Relaxed point defects in Y2Au2In (P4/mbm)

Each is one defect in a periodic cell, named by the atoms that it adds and removes. Nearby atoms may have rearranged, and its site needn't be the most stable one. Unless it was free, the lattice is the bulk crystal's, which may come from another functional.

One In vacancy (Au24In11Y24), relaxed in r2SCAN:
59
Lattice="-7.9202 -7.9202 0 0 7.9202 11.1923 -15.8403 15.8403 22.3846" pbc="T T T"
In -3.96 -3.96 0
Au -4.968 -1.023 3.722
Au -2.927 1.004 3.717
Y -5.294 1.355 5.591
Y -1.355 2.626 5.602
In -7.92 0 7.276
Au -6.916 2.927 7.475
In -3.96 3.96 7.461
Au -1.004 4.994 7.475
Y -5.301 1.353 9.338
Y -9.274 2.619 9.338
Y -6.591 5.309 9.313
Y -2.619 6.567 9.338
Au -10.891 1.026 11.192
Au -6.895 2.971 11.192
In -11.88 3.96 11.192
Au -8.948 4.993 11.192
Au -4.993 6.892 11.192
In -7.92 7.92 11.192
Y -9.274 2.619 13.047
Y -6.591 5.309 13.072
Y -10.532 6.591 13.072
Y -5.309 9.25 13.072
Au -14.817 2.953 14.915
In -11.88 3.96 14.924
Au -8.943 4.968 14.915
Au -12.914 6.916 14.91
Au -10.873 8.943 14.915
In -7.92 7.92 15.019
Y -14.485 5.294 16.794
Y -10.546 6.565 16.783
Y -13.214 9.275 16.794
Y -9.275 10.546 16.783
In -15.84 7.92 18.558
Au -12.888 6.897 18.662
Au -10.847 8.924 18.667
Au -14.817 10.873 18.662
In -11.88 11.88 18.653
Au -8.943 12.888 18.662
Y -13.229 9.25 20.505
Y -17.17 10.532 20.505
Y -14.487 13.221 20.53
Y -10.532 14.511 20.505
Au -18.768 8.948 22.385
Au -14.813 10.848 22.385
Au -16.866 12.87 22.385
Au -12.87 14.815 22.385
Y -21.141 9.274 24.239
Y -14.487 13.221 24.239
Y -18.46 14.487 24.239
Y -17.17 10.532 24.264
Au -22.757 10.847 26.102
In -19.8 11.88 26.116
Au -16.844 12.914 26.102
In -15.84 15.84 26.301
Y -22.405 13.214 27.975
Y -18.467 14.485 27.986
Au -20.834 14.837 29.86
Au -18.793 16.863 29.855
